Relaxed structures from a DFT study of CoCp2 adsorbed on TiN(111), with a full layer of NH in the places of the next N

They can include metastable forms and reference structures, such as a clean host or a free molecule. Learned potentials proposed many of the starting structures, and made any amorphous part.

A slab (C10CoH22N48O12Ti48, net moment 1 μB), relaxed in r2SCAN+rVV10 with the first 48 atoms held:
141
Lattice="10.3475 0 0 -5.1737 8.9612 0 0 0 31" pbc="T T F"
O 1.725 0 5
O 6.898 0 5
O -0.862 1.494 5
O 4.311 1.494 5
O 1.725 2.987 5
O 6.898 2.987 5
O -0.862 4.481 5
O 4.311 4.481 5
O -3.449 5.974 5
O 1.725 5.974 5
O -0.862 7.468 5
O 4.311 7.468 5
Ti 3.449 0 5.95
Ti 8.623 0 5.95
Ti 0.862 1.494 5.95
Ti 6.036 1.494 5.95
Ti -1.725 2.987 5.95
Ti 3.449 2.987 5.95
Ti 0.862 4.481 5.95
Ti 6.036 4.481 5.95
Ti -1.725 5.974 5.95
Ti 3.449 5.974 5.95
Ti -4.311 7.468 5.95
Ti 0.862 7.468 5.95
N 0 0 7.17
N 5.174 0 7.17
N 2.587 1.494 7.17
N 7.761 1.494 7.17
N 0 2.987 7.17
N 5.174 2.987 7.17
N -2.587 4.481 7.17
N 2.587 4.481 7.17
N 0 5.974 7.17
N 5.174 5.974 7.17
N -2.587 7.468 7.17
N 2.587 7.468 7.17
Ti 1.725 0 8.389
Ti 6.898 0 8.389
Ti -0.862 1.494 8.389
Ti 4.311 1.494 8.389
Ti 1.725 2.987 8.389
Ti 6.898 2.987 8.389
Ti -0.862 4.481 8.389
Ti 4.311 4.481 8.389
Ti -3.449 5.974 8.389
Ti 1.725 5.974 8.389
Ti -0.862 7.468 8.389
Ti 4.311 7.468 8.389
N 3.45 0.001 9.612
N 8.622 0 9.611
N 0.863 1.493 9.611
N 6.036 1.493 9.612
N -1.724 2.986 9.61
N 3.449 2.987 9.612
N 0.863 4.48 9.611
N 6.036 4.481 9.609
N -1.724 5.975 9.61
N 3.448 5.975 9.61
N -4.311 7.469 9.609
N 0.861 7.469 9.611
Ti 0.002 0.001 10.835
Ti 5.177 0.001 10.841
Ti 2.586 1.497 10.841
Ti 7.761 1.495 10.835
Ti 0.001 2.987 10.835
Ti 5.174 2.989 10.834
Ti -2.584 4.479 10.829
Ti 2.587 4.482 10.834
Ti -0.001 5.976 10.835
Ti 5.171 5.975 10.829
Ti -2.587 7.468 10.834
Ti 2.586 7.469 10.835
N 6.9 2.986 12.049
N -0.862 4.48 12.049
N 4.31 4.482 12.049
N -3.449 5.974 12.043
N 4.311 7.468 12.049
N 1.724 0.002 12.054
N 6.897 0.001 12.055
N -0.861 1.495 12.052
N 4.312 1.495 12.055
N 1.726 2.987 12.055
N 1.725 5.976 12.052
N -0.861 7.468 12.054
Ti 8.617 0.005 13.277
Ti 0.862 1.495 13.297
Ti 6.036 1.501 13.293
Ti -1.723 2.995 13.284
Ti 3.454 2.991 13.291
Ti 0.87 4.478 13.277
Ti 6.043 4.492 13.269
Ti -1.718 5.975 13.278
Ti 3.455 5.979 13.284
Ti -4.314 7.475 13.278
Ti 0.864 7.468 13.296
Ti -1.726 8.959 13.29
N 5.177 2.994 14.348
N -2.591 7.462 14.342
N 5.172 0.001 14.358
N 10.344 -0.001 14.358
N 2.588 1.494 14.358
N 7.76 1.497 14.359
N -0.001 2.989 14.359
N -2.587 4.485 14.354
N 2.59 4.482 14.359
N 0.001 5.972 14.358
N 5.178 5.976 14.354
N 2.589 7.467 14.358
H -2.653 7.356 15.348
H 5.132 0.015 15.371
H 2.628 1.476 15.372
H 7.806 1.499 15.373
H -0.008 2.986 15.373
H 5.226 3.086 15.356
H 2.567 4.523 15.372
H 7.743 4.48 15.369
H 0.002 5.902 15.37
H 5.182 5.96 15.369
H 2.59 7.46 15.373
H 5.109 8.924 15.37
H 5.875 1.541 16.712
H -1.003 7.552 16.703
H -3.322 8.908 16.692
H 3.565 2.914 16.753
C 5.337 1.862 17.593
C 4.128 2.584 17.613
C -1.567 7.86 17.572
C -2.785 8.568 17.565
Co 3.867 0.725 18.568
C -1.182 7.66 18.946
C -3.14 8.826 18.934
C 5.704 1.581 18.957
C 3.739 2.735 18.989
H 1.161 0.412 19.259
H 6.578 1.027 19.266
H 2.84 3.226 19.333
H -0.283 7.159 19.275
C 4.759 2.193 19.817
C -2.197 8.185 19.782
H 4.755 2.156 20.894
H -2.196 8.196 20.861

A slab (C10CoH22N48O12Ti48, net moment 1 μB), relaxed in r2SCAN+rVV10 with the first 48 atoms held:
141
Lattice="10.3475 0 0 -5.1737 8.9612 0 0 0 31" pbc="T T F"
O 1.725 0 5
O 6.898 0 5
O -0.862 1.494 5
O 4.311 1.494 5
O 1.725 2.987 5
O 6.898 2.987 5
O -0.862 4.481 5
O 4.311 4.481 5
O -3.449 5.974 5
O 1.725 5.974 5
O -0.862 7.468 5
O 4.311 7.468 5
Ti 3.449 0 5.95
Ti 8.623 0 5.95
Ti 0.862 1.494 5.95
Ti 6.036 1.494 5.95
Ti -1.725 2.987 5.95
Ti 3.449 2.987 5.95
Ti 0.862 4.481 5.95
Ti 6.036 4.481 5.95
Ti -1.725 5.974 5.95
Ti 3.449 5.974 5.95
Ti -4.311 7.468 5.95
Ti 0.862 7.468 5.95
N 0 0 7.17
N 5.174 0 7.17
N 2.587 1.494 7.17
N 7.761 1.494 7.17
N 0 2.987 7.17
N 5.174 2.987 7.17
N -2.587 4.481 7.17
N 2.587 4.481 7.17
N 0 5.974 7.17
N 5.174 5.974 7.17
N -2.587 7.468 7.17
N 2.587 7.468 7.17
Ti 1.725 0 8.389
Ti 6.898 0 8.389
Ti -0.862 1.494 8.389
Ti 4.311 1.494 8.389
Ti 1.725 2.987 8.389
Ti 6.898 2.987 8.389
Ti -0.862 4.481 8.389
Ti 4.311 4.481 8.389
Ti -3.449 5.974 8.389
Ti 1.725 5.974 8.389
Ti -0.862 7.468 8.389
Ti 4.311 7.468 8.389
N 3.45 0.001 9.611
N 8.622 0 9.609
N 0.864 1.494 9.609
N 6.035 1.494 9.612
N 3.451 2.987 9.613
N 8.621 2.987 9.609
N 0.864 4.481 9.609
N 6.035 4.48 9.612
N -1.725 5.975 9.61
N 3.45 5.973 9.611
N -4.311 7.467 9.611
N 0.862 7.469 9.611
Ti -0.001 0.002 10.829
Ti 5.173 0.002 10.839
Ti 2.587 1.492 10.838
Ti 7.763 1.494 10.833
Ti 0 2.988 10.826
Ti 5.172 2.988 10.848
Ti -2.584 4.483 10.834
Ti 2.587 4.484 10.838
Ti 0 5.974 10.829
Ti 5.173 5.974 10.84
Ti -2.587 7.468 10.834
Ti 2.587 7.47 10.832
N 1.727 0 12.049
N -0.863 1.493 12.046
N 1.726 2.987 12.048
N -0.863 4.482 12.046
N 1.727 5.975 12.049
N 6.9 0.001 12.051
N 4.31 1.494 12.063
N 6.898 2.987 12.052
N 4.31 4.481 12.063
N -3.448 5.974 12.051
N -0.864 7.469 12.05
N 4.31 7.468 12.05
Ti 3.455 0.011 13.299
Ti 0.853 1.5 13.268
Ti 6.042 1.492 13.294
Ti -1.727 2.99 13.272
Ti 3.455 2.992 13.305
Ti 0.853 4.48 13.268
Ti 6.042 4.491 13.294
Ti -1.723 5.986 13.284
Ti 3.455 5.971 13.298
Ti -4.305 7.481 13.274
Ti 0.869 7.461 13.274
Ti 3.451 8.956 13.283
N 0.001 0.003 14.353
N 2.579 1.496 14.359
N 7.764 1.494 14.354
N -0.002 2.988 14.352
N 5.182 2.988 14.36
N -2.584 4.482 14.355
N 2.579 4.479 14.36
N 0.001 5.972 14.353
N 5.18 5.983 14.353
N -2.586 7.472 14.359
N 2.587 7.465 14.36
N 0.006 8.954 14.353
H 2.425 1.495 15.362
H 7.808 1.497 15.367
H -0.021 2.978 15.366
H 5.228 2.978 15.374
H -2.537 4.457 15.367
H 2.424 4.465 15.362
H -0.005 5.971 15.368
H 5.224 6.06 15.364
H -2.595 7.462 15.374
H 2.578 7.457 15.375
H 0.052 8.861 15.362
H 5.167 8.946 15.368
H 4.107 1.335 16.402
H 4.11 4.621 16.395
H 6.662 1.238 17.204
H 6.666 4.716 17.194
C 4.445 1.303 17.428
C 4.449 4.659 17.421
C 5.795 1.235 17.847
C 5.799 4.726 17.838
H 2.524 1.317 18.596
C 3.603 1.289 18.598
Co 4.827 2.984 18.569
H 2.529 4.658 18.59
C 3.608 4.683 18.592
C 5.794 1.31 19.269
C 5.799 4.658 19.261
C 4.435 1.268 19.732
C 4.441 4.707 19.725
H 6.669 1.333 19.901
H 6.675 4.636 19.891
H 4.117 1.29 20.763
H 4.124 4.69 20.755

A slab (C10CoH22N48O12Ti48, net moment 1 μB), relaxed in r2SCAN+rVV10 with the first 48 atoms held:
141
Lattice="10.3475 0 0 -5.1737 8.9612 0 0 0 31" pbc="T T F"
O 1.725 0 5
O 6.898 0 5
O -0.862 1.494 5
O 4.311 1.494 5
O 1.725 2.987 5
O 6.898 2.987 5
O -0.862 4.481 5
O 4.311 4.481 5
O -3.449 5.974 5
O 1.725 5.974 5
O -0.862 7.468 5
O 4.311 7.468 5
Ti 3.449 0 5.95
Ti 8.623 0 5.95
Ti 0.862 1.494 5.95
Ti 6.036 1.494 5.95
Ti -1.725 2.987 5.95
Ti 3.449 2.987 5.95
Ti 0.862 4.481 5.95
Ti 6.036 4.481 5.95
Ti -1.725 5.974 5.95
Ti 3.449 5.974 5.95
Ti -4.311 7.468 5.95
Ti 0.862 7.468 5.95
N 0 0 7.17
N 5.174 0 7.17
N 2.587 1.494 7.17
N 7.761 1.494 7.17
N 0 2.987 7.17
N 5.174 2.987 7.17
N -2.587 4.481 7.17
N 2.587 4.481 7.17
N 0 5.974 7.17
N 5.174 5.974 7.17
N -2.587 7.468 7.17
N 2.587 7.468 7.17
Ti 1.725 0 8.389
Ti 6.898 0 8.389
Ti -0.862 1.494 8.389
Ti 4.311 1.494 8.389
Ti 1.725 2.987 8.389
Ti 6.898 2.987 8.389
Ti -0.862 4.481 8.389
Ti 4.311 4.481 8.389
Ti -3.449 5.974 8.389
Ti 1.725 5.974 8.389
Ti -0.862 7.468 8.389
Ti 4.311 7.468 8.389
N 3.449 0.002 9.609
N 8.623 0.002 9.612
N 0.861 1.494 9.611
N 6.037 1.494 9.612
N -1.725 2.986 9.613
N 3.45 2.987 9.611
N 0.862 4.48 9.61
N 6.037 4.48 9.611
N -1.725 5.974 9.609
N 3.45 5.975 9.609
N -4.312 7.469 9.61
N 0.863 7.469 9.609
Ti 0 0.003 10.839
Ti 5.172 -0.001 10.833
Ti 2.588 1.494 10.832
Ti 7.762 1.497 10.847
Ti 0.002 2.987 10.838
Ti 5.177 2.989 10.839
Ti -2.588 4.483 10.838
Ti 2.587 4.483 10.83
Ti 0.001 5.976 10.827
Ti 5.174 5.975 10.832
Ti -2.585 7.469 10.829
Ti 2.587 7.465 10.833
N 1.724 2.986 12.049
N -0.863 4.48 12.048
N 1.726 5.975 12.046
N 6.897 5.973 12.049
N -0.862 7.47 12.046
N 1.725 0.002 12.05
N 6.899 0.001 12.052
N -0.861 1.495 12.063
N 4.312 1.492 12.051
N 6.899 2.989 12.063
N 4.313 4.482 12.05
N 4.31 7.467 12.05
Ti 3.445 0.008 13.284
Ti 0.856 1.497 13.298
Ti 6.032 1.498 13.294
Ti -1.724 2.988 13.304
Ti 3.44 2.991 13.273
Ti 0.867 4.495 13.269
Ti 6.042 4.478 13.298
Ti -1.714 5.985 13.268
Ti 3.458 5.974 13.284
Ti -4.303 7.462 13.273
Ti 0.867 7.476 13.273
Ti 3.455 8.959 13.294
N 5.172 -0.001 14.355
N 2.585 1.496 14.36
N 7.757 1.487 14.36
N 0.003 2.997 14.36
N 5.164 2.986 14.353
N -2.58 4.488 14.359
N 2.585 4.482 14.353
N 0.002 5.977 14.352
N 5.177 5.973 14.359
N -2.585 7.467 14.353
N 2.587 7.466 14.355
N 5.177 8.952 14.353
H 7.726 1.434 15.373
H 2.581 1.489 15.375
H 5.058 2.977 15.362
H 0.066 3.116 15.364
H 2.588 4.469 15.368
H -2.508 4.605 15.364
H 0.003 5.979 15.367
H 5.173 5.967 15.375
H 2.549 7.423 15.367
H -2.598 7.463 15.367
H -0.019 8.906 15.367
H 5.223 8.854 15.361
H -0.643 1.573 16.384
H 6.866 3.221 16.387
H 5.51 1.068 17.228
H 3.34 8.287 17.231
C 9.575 1.278 17.416
C 6.674 2.961 17.418
C 8.961 0.081 17.858
C 5.942 1.831 17.857
H 0.198 2.96 18.548
Co 7.945 1.808 18.568
C -0.32 2.013 18.57
C 7.087 3.716 18.574
H 7.65 4.637 18.554
C 8.915 0.14 19.28
C 6.016 1.816 19.279
C -0.709 1.301 19.718
C 6.662 3.022 19.72
H 5.602 1.056 19.924
H 3.289 8.365 19.928
H -0.556 1.601 20.743
H 6.846 3.301 20.746

A slab (C10CoH22N48O12Ti48, net moment 1 μB), relaxed in r2SCAN+rVV10 with the first 48 atoms held:
141
Lattice="10.3475 0 0 -5.1737 8.9612 0 0 0 31" pbc="T T F"
O 1.725 0 5
O 6.898 0 5
O -0.862 1.494 5
O 4.311 1.494 5
O 1.725 2.987 5
O 6.898 2.987 5
O -0.862 4.481 5
O 4.311 4.481 5
O -3.449 5.974 5
O 1.725 5.974 5
O -0.862 7.468 5
O 4.311 7.468 5
Ti 3.449 0 5.95
Ti 8.623 0 5.95
Ti 0.862 1.494 5.95
Ti 6.036 1.494 5.95
Ti -1.725 2.987 5.95
Ti 3.449 2.987 5.95
Ti 0.862 4.481 5.95
Ti 6.036 4.481 5.95
Ti -1.725 5.974 5.95
Ti 3.449 5.974 5.95
Ti -4.311 7.468 5.95
Ti 0.862 7.468 5.95
N 0 0 7.17
N 5.174 0 7.17
N 2.587 1.494 7.17
N 7.761 1.494 7.17
N 0 2.987 7.17
N 5.174 2.987 7.17
N -2.587 4.481 7.17
N 2.587 4.481 7.17
N 0 5.974 7.17
N 5.174 5.974 7.17
N -2.587 7.468 7.17
N 2.587 7.468 7.17
Ti 1.725 0 8.389
Ti 6.898 0 8.389
Ti -0.862 1.494 8.389
Ti 4.311 1.494 8.389
Ti 1.725 2.987 8.389
Ti 6.898 2.987 8.389
Ti -0.862 4.481 8.389
Ti 4.311 4.481 8.389
Ti -3.449 5.974 8.389
Ti 1.725 5.974 8.389
Ti -0.862 7.468 8.389
Ti 4.311 7.468 8.389
N 3.45 0.001 9.611
N 8.622 0.002 9.613
N 0.861 1.494 9.611
N 6.037 1.493 9.612
N -1.725 2.986 9.613
N 3.449 2.986 9.609
N 0.861 4.48 9.611
N 6.037 4.48 9.609
N -1.723 5.974 9.609
N 3.449 5.976 9.609
N -4.312 7.469 9.609
N 0.863 7.469 9.612
Ti 0.002 0.002 10.837
Ti 5.175 0.001 10.84
Ti 2.588 1.495 10.832
Ti 7.762 1.492 10.848
Ti 0 2.986 10.841
Ti 5.172 2.99 10.833
Ti -2.586 4.484 10.834
Ti 2.589 4.481 10.829
Ti 0 5.974 10.834
Ti 5.174 5.975 10.825
Ti -2.587 7.468 10.829
Ti 2.586 7.467 10.838
N 1.724 0.003 12.049
N 4.311 4.481 12.045
N -3.448 5.975 12.045
N 1.724 5.976 12.049
N 4.311 7.469 12.047
N 6.899 -0.001 12.063
N -0.861 1.493 12.063
N 4.312 1.495 12.051
N 1.725 2.986 12.05
N 6.899 2.987 12.052
N -0.864 4.482 12.052
N -0.861 7.468 12.05
Ti 3.441 0.003 13.275
Ti 8.623 0.008 13.305
Ti 0.856 1.497 13.298
Ti 6.032 1.499 13.296
Ti -1.72 2.998 13.296
Ti 3.443 2.986 13.282
Ti 0.871 4.493 13.275
Ti 6.04 4.481 13.269
Ti -1.715 5.982 13.283
Ti 3.459 5.97 13.268
Ti -4.307 7.46 13.268
Ti 0.87 7.479 13.299
N 5.165 0.002 14.354
N 2.585 1.493 14.359
N 7.757 1.502 14.361
N 0.004 2.997 14.354
N 5.172 2.991 14.353
N -2.588 4.486 14.354
N 2.59 4.483 14.353
N 0.003 5.977 14.359
N 5.175 5.973 14.351
N -2.589 7.468 14.353
N 2.593 7.462 14.359
N 5.176 8.953 14.359
H 2.582 1.482 15.375
H 7.732 1.534 15.376
H 5.146 3.045 15.365
H 0.047 3.067 15.365
H 2.577 4.468 15.368
H 7.703 4.521 15.365
H -0.002 5.965 15.374
H 5.176 5.951 15.366
H 2.671 7.326 15.361
H -2.588 7.462 15.368
H 5.242 8.807 15.361
H -0.105 8.955 15.364
H -0.601 1.355 16.434
H 1.712 8.678 16.435
H 5.517 1.914 17.113
H -1.809 3.646 17.104
C 6.666 0.035 17.444
C -0.764 1.708 17.442
C 5.928 1.189 17.798
C -1.39 2.928 17.792
Co 7.909 1.25 18.567
H 0.153 0.092 18.707
C -0.361 1.04 18.654
H 2.433 7.388 18.704
C 1.872 8.31 18.654
C 5.96 1.285 19.219
C -1.487 2.955 19.213
C 6.585 0.105 19.747
C -0.783 1.822 19.745
H 5.529 2.081 19.808
H -1.959 3.729 19.799
H -0.669 1.582 20.79
H 1.564 8.845 20.791

A slab (C10CoH22N48O12Ti48, net moment 1 μB), relaxed in r2SCAN+rVV10 with the first 48 atoms held:
141
Lattice="10.3475 0 0 -5.1737 8.9612 0 0 0 31" pbc="T T F"
O 1.725 0 5
O 6.898 0 5
O -0.862 1.494 5
O 4.311 1.494 5
O 1.725 2.987 5
O 6.898 2.987 5
O -0.862 4.481 5
O 4.311 4.481 5
O -3.449 5.974 5
O 1.725 5.974 5
O -0.862 7.468 5
O 4.311 7.468 5
Ti 3.449 0 5.95
Ti 8.623 0 5.95
Ti 0.862 1.494 5.95
Ti 6.036 1.494 5.95
Ti -1.725 2.987 5.95
Ti 3.449 2.987 5.95
Ti 0.862 4.481 5.95
Ti 6.036 4.481 5.95
Ti -1.725 5.974 5.95
Ti 3.449 5.974 5.95
Ti -4.311 7.468 5.95
Ti 0.862 7.468 5.95
N 0 0 7.17
N 5.174 0 7.17
N 2.587 1.494 7.17
N 7.761 1.494 7.17
N 0 2.987 7.17
N 5.174 2.987 7.17
N -2.587 4.481 7.17
N 2.587 4.481 7.17
N 0 5.974 7.17
N 5.174 5.974 7.17
N -2.587 7.468 7.17
N 2.587 7.468 7.17
Ti 1.725 0 8.389
Ti 6.898 0 8.389
Ti -0.862 1.494 8.389
Ti 4.311 1.494 8.389
Ti 1.725 2.987 8.389
Ti 6.898 2.987 8.389
Ti -0.862 4.481 8.389
Ti 4.311 4.481 8.389
Ti -3.449 5.974 8.389
Ti 1.725 5.974 8.389
Ti -0.862 7.468 8.389
Ti 4.311 7.468 8.389
N 8.624 0 9.611
N 0.863 1.492 9.611
N 6.036 1.492 9.609
N -1.723 2.988 9.609
N 3.448 2.986 9.609
N 0.862 4.481 9.611
N 6.037 4.482 9.609
N -1.724 5.976 9.612
N 3.449 5.976 9.609
N -4.31 7.468 9.612
N 0.861 7.468 9.611
N -1.725 8.96 9.613
Ti 0.003 0.001 10.84
Ti 5.176 0 10.838
Ti 2.586 1.496 10.838
Ti 7.761 1.495 10.83
Ti 0 2.988 10.833
Ti 5.174 2.988 10.826
Ti -2.586 4.478 10.833
Ti 2.588 4.482 10.829
Ti 0 5.977 10.839
Ti 5.172 5.974 10.833
Ti -2.585 7.471 10.847
Ti 2.588 7.468 10.833
N 4.311 1.493 12.048
N 1.724 2.986 12.049
N 6.9 2.987 12.045
N 4.311 4.482 12.045
N 1.725 5.976 12.05
N 1.724 8.96 12.049
N 1.726 0.002 12.063
N -0.861 1.495 12.051
N -0.863 4.48 12.051
N -3.449 5.975 12.051
N -0.861 7.469 12.063
N 4.312 7.467 12.051
Ti 3.45 0.001 13.304
Ti 8.614 0.005 13.275
Ti 0.869 1.49 13.298
Ti 6.04 1.508 13.268
Ti -1.715 2.987 13.284
Ti 3.46 2.998 13.269
Ti 0.871 4.475 13.273
Ti 6.04 4.488 13.271
Ti -1.719 5.972 13.294
Ti 3.445 5.982 13.283
Ti 0.856 7.472 13.298
Ti 6.032 7.471 13.296
N 5.177 0.01 14.359
N 2.594 1.501 14.36
N 7.759 1.495 14.353
N 0.003 2.986 14.359
N 5.176 2.99 14.352
N 2.589 4.48 14.353
N 7.76 4.478 14.354
N 0.004 5.965 14.353
N 5.172 5.972 14.354
N -2.59 7.46 14.36
N 2.585 7.47 14.359
N 5.165 8.96 14.354
H 5.241 0.135 15.363
H 7.761 1.482 15.368
H 2.665 1.616 15.364
H -0.001 2.981 15.374
H 5.176 2.992 15.366
H 7.711 4.431 15.365
H 2.575 4.476 15.367
H 0.049 5.871 15.361
H 5.149 5.906 15.365
H -2.616 7.406 15.374
H 2.583 7.462 15.375
H 5.067 8.95 15.364
H 1.718 0.23 16.421
H -0.616 7.57 16.409
H -1.791 5.28 17.153
H 5.532 7.005 17.16
C -0.757 7.242 17.429
C -3.659 8.896 17.441
C -1.365 6.015 17.818
C -4.4 7.744 17.827
C 1.882 0.664 18.623
H 2.435 1.59 18.649
Co -2.407 7.712 18.563
C -0.311 7.929 18.61
H 0.203 8.878 18.633
C -1.432 6.017 19.232
C -4.358 7.68 19.241
C -0.743 7.185 19.722
C -3.704 8.867 19.733
H -1.886 5.256 19.849
H 5.571 6.897 19.855
H 1.637 0.145 20.772
H -0.616 7.451 20.76

A slab (C10CoH22N48O12Ti48, net moment 1 μB), relaxed in rev-vdW-DF2 with the first 48 atoms held:
141
Lattice="10.362 0 0 -5.181 8.9737 0 0 0 31.0434" pbc="T T F"
O 1.727 0 5.007
O 6.908 0 5.007
O -0.863 1.496 5.007
O 4.317 1.496 5.007
O 1.727 2.991 5.007
O 6.908 2.991 5.007
O -0.863 4.487 5.007
O 4.317 4.487 5.007
O -3.454 5.982 5.007
O 1.727 5.982 5.007
O -0.863 7.479 5.007
O 4.317 7.479 5.007
Ti 3.454 0 5.958
Ti 8.635 0 5.958
Ti 0.863 1.496 5.958
Ti 6.045 1.496 5.958
Ti -1.727 2.991 5.958
Ti 3.454 2.991 5.958
Ti 0.863 4.487 5.958
Ti 6.045 4.487 5.958
Ti -1.727 5.982 5.958
Ti 3.454 5.982 5.958
Ti -4.317 7.479 5.958
Ti 0.863 7.479 5.958
N 0 0 7.18
N 5.181 0 7.18
N 2.591 1.496 7.18
N 7.772 1.496 7.18
N 0 2.991 7.18
N 5.181 2.991 7.18
N -2.591 4.487 7.18
N 2.591 4.487 7.18
N 0 5.982 7.18
N 5.181 5.982 7.18
N -2.591 7.479 7.18
N 2.591 7.479 7.18
Ti 1.727 0 8.401
Ti 6.908 0 8.401
Ti -0.863 1.496 8.401
Ti 4.317 1.496 8.401
Ti 1.727 2.991 8.401
Ti 6.908 2.991 8.401
Ti -0.863 4.487 8.401
Ti 4.317 4.487 8.401
Ti -3.454 5.982 8.401
Ti 1.727 5.982 8.401
Ti -0.863 7.479 8.401
Ti 4.317 7.479 8.401
N 3.454 0.002 9.625
N 8.634 0.001 9.624
N 0.864 1.496 9.624
N 6.044 1.496 9.625
N -1.726 2.991 9.623
N 3.454 2.991 9.625
N 0.864 4.487 9.624
N 6.045 4.488 9.623
N -1.726 5.984 9.623
N 3.453 5.983 9.623
N -4.317 7.48 9.623
N 0.863 7.479 9.624
Ti -2.588 4.486 10.846
Ti 5.179 5.984 10.846
Ti 2.59 7.48 10.85
Ti 0.001 0.002 10.851
Ti 5.184 0.002 10.856
Ti 2.59 1.499 10.858
Ti 7.773 1.497 10.85
Ti 0 2.993 10.851
Ti 5.182 2.994 10.851
Ti 2.591 4.489 10.851
Ti 0 5.985 10.851
Ti -2.59 7.479 10.851
N 1.726 0.002 12.071
N 6.907 0.001 12.07
N -0.863 1.497 12.068
N 4.318 1.497 12.072
N 1.728 2.991 12.072
N 6.909 2.991 12.065
N -0.863 4.487 12.065
N 4.316 4.488 12.066
N -3.454 5.983 12.06
N 1.727 5.984 12.067
N -0.862 7.479 12.069
N 4.316 7.479 12.064
Ti 8.628 0.005 13.291
Ti 0.861 1.496 13.31
Ti 6.044 1.502 13.306
Ti -1.728 2.997 13.299
Ti 3.459 2.996 13.307
Ti 0.869 4.484 13.294
Ti 6.05 4.499 13.286
Ti -1.72 5.982 13.292
Ti 3.46 5.988 13.297
Ti -4.32 7.485 13.294
Ti 0.865 7.477 13.307
Ti -1.728 8.971 13.307
N 5.18 0.001 14.385
N 10.359 0 14.384
N 2.591 1.496 14.383
N 7.77 1.499 14.386
N -0.002 2.992 14.385
N 5.184 2.998 14.375
N -2.591 4.492 14.381
N 2.594 4.489 14.385
N 0.001 5.98 14.384
N 5.185 5.985 14.381
N -2.593 7.473 14.37
N 2.592 7.478 14.385
H 5.162 0.008 15.408
H 2.617 1.481 15.405
H 7.803 1.498 15.409
H -0.012 2.993 15.409
H 5.239 3.082 15.392
H 2.571 4.541 15.408
H 7.758 4.488 15.405
H 0 5.927 15.407
H 5.186 5.973 15.405
H -2.646 7.369 15.386
H 2.597 7.47 15.409
H 5.106 8.94 15.405
H 3.494 2.941 16.744
H -3.399 8.953 16.711
H 5.815 1.567 16.924
H -1.051 7.625 16.892
C -2.904 8.646 17.631
C 3.998 2.65 17.663
C -1.67 7.951 17.727
C 5.215 1.926 17.759
Co 3.689 0.831 18.681
C 3.517 2.867 19
C -3.345 8.931 18.969
C -1.364 7.779 19.125
H 0.933 0.502 19.233
C 5.503 1.723 19.156
H 2.592 3.374 19.264
H -0.477 7.29 19.522
H 6.366 1.193 19.553
C 4.48 2.35 19.922
C -2.424 8.34 19.889
H 4.405 2.364 21.006
H -2.484 8.38 20.974
